Relaxed structures from a DFT study of the step O2 → O* + O* (O2 dissociates at its O-O bond) on bare Ru(0001)

They can include metastable forms, forms that only their symmetry keeps from distorting, and reference structures, such as a clean host or a free molecule. Many lattices were held, and may come from another functional. Learned potentials proposed many of the starting structures, and made any amorphous part.

A slab (2 O and 64 Ru atoms), relaxed in r2SCAN+rVV10 with the first 32 atoms held:
66
Lattice="10.788 0 0 -5.394 9.3427 0 0 0 18" pbc="T T F"
Ru 0 1.557 4.75
Ru 2.697 1.557 4.75
Ru 5.394 1.557 4.75
Ru 8.091 1.557 4.75
Ru -1.348 3.893 4.75
Ru 1.348 3.893 4.75
Ru 4.045 3.893 4.75
Ru 6.743 3.893 4.75
Ru -2.697 6.228 4.75
Ru 0 6.228 4.75
Ru 2.697 6.228 4.75
Ru 5.394 6.228 4.75
Ru -4.045 8.564 4.75
Ru -1.348 8.564 4.75
Ru 1.348 8.564 4.75
Ru 4.045 8.564 4.75
Ru 1.348 0.779 6.876
Ru 4.045 0.779 6.876
Ru 6.743 0.779 6.876
Ru 9.44 0.779 6.876
Ru 0 3.114 6.876
Ru 2.697 3.114 6.876
Ru 5.394 3.114 6.876
Ru 8.091 3.114 6.876
Ru -1.348 5.45 6.876
Ru 1.348 5.45 6.876
Ru 4.045 5.45 6.876
Ru 6.743 5.45 6.876
Ru -2.697 7.786 6.876
Ru 0 7.786 6.876
Ru 2.697 7.786 6.876
Ru 5.394 7.786 6.876
Ru 0.003 1.572 9.021
Ru 2.707 1.563 9.014
Ru 5.402 1.553 8.993
Ru 8.092 1.564 9.01
Ru -1.336 3.878 8.974
Ru 1.35 3.879 8.978
Ru 4.044 3.885 9.013
Ru 6.759 3.881 9.011
Ru -2.689 6.231 9.009
Ru 0.007 6.223 9.027
Ru 2.703 6.229 9.009
Ru 5.401 6.239 9.002
Ru -4.036 8.555 8.999
Ru -1.341 8.557 8.999
Ru 1.354 8.561 8.998
Ru 4.052 8.555 8.998
Ru 1.334 0.745 11.042
Ru 9.458 0.746 11.043
Ru 4.042 0.799 11.047
Ru 6.757 0.802 11.048
Ru 5.397 3.107 11.048
Ru 4.093 5.476 11.039
Ru 6.703 5.47 11.038
Ru 5.397 7.805 11.047
Ru 2.774 3.072 11.114
Ru 8.016 3.067 11.118
Ru -1.377 5.55 11.116
Ru 1.384 5.55 11.117
Ru 0.004 7.748 11.058
Ru -2.68 7.781 11.051
Ru 2.685 7.78 11.051
Ru -0.005 3.069 11.156
O -1.444 3.949 12.283
O 1.448 3.945 12.28

A slab (2 O and 64 Ru atoms), relaxed in rev-vdW-DF2 with the first 32 atoms held:
66
Lattice="10.788 0 0 -5.394 9.3427 0 0 0 18" pbc="T T F"
Ru 0 1.557 4.75
Ru 2.697 1.557 4.75
Ru 5.394 1.557 4.75
Ru 8.091 1.557 4.75
Ru -1.348 3.893 4.75
Ru 1.348 3.893 4.75
Ru 4.045 3.893 4.75
Ru 6.743 3.893 4.75
Ru -2.697 6.228 4.75
Ru 0 6.228 4.75
Ru 2.697 6.228 4.75
Ru 5.394 6.228 4.75
Ru -4.045 8.564 4.75
Ru -1.348 8.564 4.75
Ru 1.348 8.564 4.75
Ru 4.045 8.564 4.75
Ru 1.348 0.779 6.876
Ru 4.045 0.779 6.876
Ru 6.743 0.779 6.876
Ru 9.44 0.779 6.876
Ru 0 3.114 6.876
Ru 2.697 3.114 6.876
Ru 5.394 3.114 6.876
Ru 8.091 3.114 6.876
Ru -1.348 5.45 6.876
Ru 1.348 5.45 6.876
Ru 4.045 5.45 6.876
Ru 6.743 5.45 6.876
Ru -2.697 7.786 6.876
Ru 0 7.786 6.876
Ru 2.697 7.786 6.876
Ru 5.394 7.786 6.876
Ru 0.002 1.572 9.027
Ru 2.705 1.562 9.018
Ru 5.4 1.553 9
Ru 8.09 1.564 9.015
Ru -1.337 3.88 8.982
Ru 1.349 3.881 8.986
Ru 4.044 3.886 9.019
Ru 6.758 3.882 9.017
Ru -2.69 6.231 9.013
Ru 0.006 6.223 9.031
Ru 2.701 6.229 9.014
Ru 5.399 6.238 9.006
Ru -4.038 8.557 9.006
Ru -1.343 8.559 9.005
Ru 1.353 8.562 9.005
Ru 4.05 8.557 9.005
Ru 1.334 0.746 11.059
Ru 9.456 0.747 11.059
Ru 4.041 0.798 11.063
Ru 6.754 0.8 11.064
Ru 2.769 3.074 11.127
Ru 5.396 3.109 11.064
Ru 8.021 3.07 11.132
Ru -1.378 5.544 11.129
Ru 1.382 5.544 11.13
Ru 4.09 5.475 11.055
Ru 6.704 5.47 11.053
Ru -2.68 7.783 11.067
Ru 0.004 7.751 11.072
Ru 2.684 7.781 11.066
Ru 5.397 7.804 11.062
Ru -0.004 3.072 11.171
O -1.444 3.947 12.317
O 1.449 3.942 12.313

A slab (2 O and 64 Ru atoms), relaxed in PBEsol with the first 32 atoms held:
66
Lattice="10.788 0 0 -5.394 9.3427 0 0 0 18" pbc="T T F"
Ru 0 1.557 4.75
Ru 2.697 1.557 4.75
Ru 5.394 1.557 4.75
Ru 8.091 1.557 4.75
Ru -1.348 3.893 4.75
Ru 1.348 3.893 4.75
Ru 4.045 3.893 4.75
Ru 6.743 3.893 4.75
Ru -2.697 6.228 4.75
Ru 0 6.228 4.75
Ru 2.697 6.228 4.75
Ru 5.394 6.228 4.75
Ru -4.045 8.564 4.75
Ru -1.348 8.564 4.75
Ru 1.348 8.564 4.75
Ru 4.045 8.564 4.75
Ru 1.348 0.779 6.876
Ru 4.045 0.779 6.876
Ru 6.743 0.779 6.876
Ru 9.44 0.779 6.876
Ru 0 3.114 6.876
Ru 2.697 3.114 6.876
Ru 5.394 3.114 6.876
Ru 8.091 3.114 6.876
Ru -1.348 5.45 6.876
Ru 1.348 5.45 6.876
Ru 4.045 5.45 6.876
Ru 6.743 5.45 6.876
Ru -2.697 7.786 6.876
Ru 0 7.786 6.876
Ru 2.697 7.786 6.876
Ru 5.394 7.786 6.876
Ru 0.003 1.57 9.001
Ru 2.706 1.561 8.992
Ru 5.401 1.553 8.975
Ru 8.091 1.563 8.989
Ru -1.337 3.879 8.958
Ru 1.35 3.88 8.961
Ru 4.044 3.885 8.994
Ru 6.757 3.881 8.992
Ru -2.69 6.231 8.989
Ru 0.007 6.225 9.005
Ru 2.703 6.229 8.989
Ru 5.4 6.238 8.981
Ru -4.036 8.554 8.981
Ru -1.342 8.558 8.982
Ru 1.353 8.562 8.981
Ru 4.05 8.555 8.98
Ru 1.335 0.741 11.008
Ru 9.456 0.744 11.008
Ru 4.041 0.799 11.012
Ru 6.755 0.803 11.012
Ru 5.396 3.107 11.013
Ru 4.093 5.476 11.006
Ru 6.701 5.469 11.005
Ru 0.003 7.749 11.021
Ru -2.68 7.781 11.016
Ru 2.682 7.78 11.015
Ru 5.396 7.804 11.01
Ru -0.005 3.075 11.116
Ru 2.767 3.075 11.073
Ru 8.021 3.069 11.077
Ru -1.378 5.544 11.075
Ru 1.383 5.544 11.077
O -1.442 3.946 12.237
O 1.445 3.942 12.234
